Relaxed structures: Fm-3m Pt(111) on P63/mmc Mg(0001)

9 cells of Pt(111) on 7 of Mg(0001), with [01-1] along [5-4-10]; the film is strained by −0.4% and −0.4% in the plane and +0.8% along its normal. The learned potential PET-MAD placed the film on the substrate, for up to three pairs of terminations. DFT then relaxed up to 6 Å on each side of the interface, with the rest of the substrate held and the rest of the film rigid, and the same atoms of each slab alone.

The interface (Mg35Pt54), relaxed in r2SCAN+rVV10:
89
Lattice="-1.5709 8.1625 0 -6.2835 -5.4417 0 0 0 38.4" pbc="T T F"
Mg -6.283 -1.814 7.21
Mg -3.142 -1.814 7.21
Mg -4.713 0.907 7.21
Mg -1.571 0.907 7.21
Mg -6.283 3.628 7.21
Mg -3.142 3.628 7.21
Mg -1.571 6.349 7.21
Mg -6.282 -3.629 9.827
Mg -4.711 -0.908 9.827
Mg -1.57 -0.908 9.827
Mg -6.282 1.813 9.827
Mg -3.14 1.813 9.827
Mg -4.711 4.534 9.827
Mg -1.57 4.534 9.827
Mg -6.284 -1.814 12.424
Mg -3.142 -1.814 12.424
Mg -4.713 0.907 12.424
Mg -1.571 0.907 12.424
Mg -6.284 3.628 12.424
Mg -3.142 3.628 12.424
Mg -1.571 6.349 12.424
Mg -1.596 4.556 14.947
Mg -6.32 -3.632 14.969
Mg -4.773 -0.858 14.996
Mg -1.604 -0.928 14.997
Mg -6.284 1.838 14.961
Mg -3.125 1.855 14.995
Mg -4.759 4.577 14.971
Mg -6.309 3.635 17.495
Mg -6.517 -1.986 17.599
Mg -3.419 -1.685 17.624
Mg -1.519 0.654 17.628
Mg -4.471 1.133 17.63
Mg -3.198 3.98 17.602
Mg -1.266 6.269 17.597
Pt -5.144 -1.761 19.746
Pt -3.116 0.047 19.691
Pt -1.536 4.583 19.654
Pt -5.806 0.964 19.772
Pt -0.978 1.922 19.776
Pt -3.655 2.715 19.771
Pt -4.11 5.438 19.769
Pt -2.094 7.366 19.751
Pt -6.238 3.691 19.97
Pt -3.607 -1.452 22.113
Pt -6.245 -0.555 22.093
Pt -1.543 0.374 22.114
Pt -4.16 1.25 22.117
Pt -2.057 3.091 22.099
Pt -2.567 5.804 22.095
Pt -5.723 -3.244 22.167
Pt -6.785 2.159 22.164
Pt -4.648 3.985 22.169
Pt -6.253 -4.801 24.419
Pt -4.147 -2.982 24.424
Pt -6.775 -2.077 24.405
Pt -2.053 -1.173 24.402
Pt -4.677 -0.271 24.402
Pt -7.297 0.631 24.402
Pt -2.585 1.549 24.401
Pt -5.2 2.449 24.418
Pt -3.098 4.27 24.405
Pt -5.231 -1.875 26.671
Pt -3.136 -0.062 26.671
Pt -5.755 0.845 26.671
Pt -1.042 1.752 26.671
Pt -3.66 2.659 26.671
Pt -6.278 3.566 26.671
Pt -1.566 4.473 26.671
Pt -4.184 5.38 26.671
Pt -2.089 7.194 26.671
Pt -5.755 -3.385 28.936
Pt -3.66 -1.571 28.936
Pt -6.278 -0.664 28.936
Pt -1.566 0.243 28.936
Pt -4.184 1.15 28.936
Pt -6.802 2.057 28.936
Pt -2.089 2.964 28.936
Pt -4.707 3.871 28.936
Pt -2.613 5.685 28.936
Pt -6.281 -4.893 31.241
Pt -4.186 -3.079 31.241
Pt -6.804 -2.172 31.241
Pt -2.092 -1.265 31.241
Pt -4.71 -0.358 31.241
Pt -7.328 0.549 31.241
Pt -2.615 1.456 31.241
Pt -5.233 2.362 31.241
Pt -3.139 4.176 31.241

The strained slab of Fm-3m Pt(111) alone (Pt54), relaxed in r2SCAN+rVV10:
54
Lattice="-1.5709 8.1625 0 -6.2835 -5.4417 0 0 0 25.6" pbc="T T F"
Pt -5.088 -1.49 7.112
Pt -2.994 0.324 7.112
Pt -5.612 1.231 7.112
Pt -0.899 2.138 7.112
Pt -3.517 3.045 7.112
Pt -6.136 3.952 7.112
Pt -1.423 4.859 7.112
Pt -4.041 5.766 7.112
Pt -1.947 7.58 7.112
Pt -5.645 -3.097 9.415
Pt -3.55 -1.283 9.415
Pt -6.168 -0.376 9.415
Pt -1.456 0.531 9.415
Pt -4.074 1.438 9.415
Pt -6.692 2.345 9.415
Pt -1.979 3.252 9.415
Pt -4.598 4.159 9.415
Pt -2.503 5.973 9.415
Pt -6.197 -4.691 11.672
Pt -4.102 -2.877 11.672
Pt -6.72 -1.97 11.672
Pt -2.007 -1.063 11.672
Pt -4.626 -0.156 11.672
Pt -7.244 0.751 11.672
Pt -2.531 1.658 11.672
Pt -5.149 2.565 11.672
Pt -3.055 4.379 11.672
Pt -5.183 -1.766 13.932
Pt -3.089 0.048 13.932
Pt -5.707 0.955 13.932
Pt -0.994 1.862 13.932
Pt -3.612 2.769 13.932
Pt -6.231 3.676 13.932
Pt -1.518 4.583 13.932
Pt -4.136 5.49 13.932
Pt -2.042 7.304 13.932
Pt -5.707 -3.275 16.197
Pt -3.613 -1.461 16.197
Pt -6.231 -0.554 16.197
Pt -1.518 0.353 16.197
Pt -4.136 1.26 16.197
Pt -6.754 2.167 16.197
Pt -2.042 3.074 16.197
Pt -4.66 3.98 16.197
Pt -2.565 5.794 16.197
Pt -6.233 -4.783 18.501
Pt -4.138 -2.969 18.501
Pt -6.757 -2.062 18.501
Pt -2.044 -1.155 18.501
Pt -4.662 -0.248 18.501
Pt -7.28 0.658 18.501
Pt -2.568 1.565 18.501
Pt -5.186 2.472 18.501
Pt -3.091 4.286 18.501
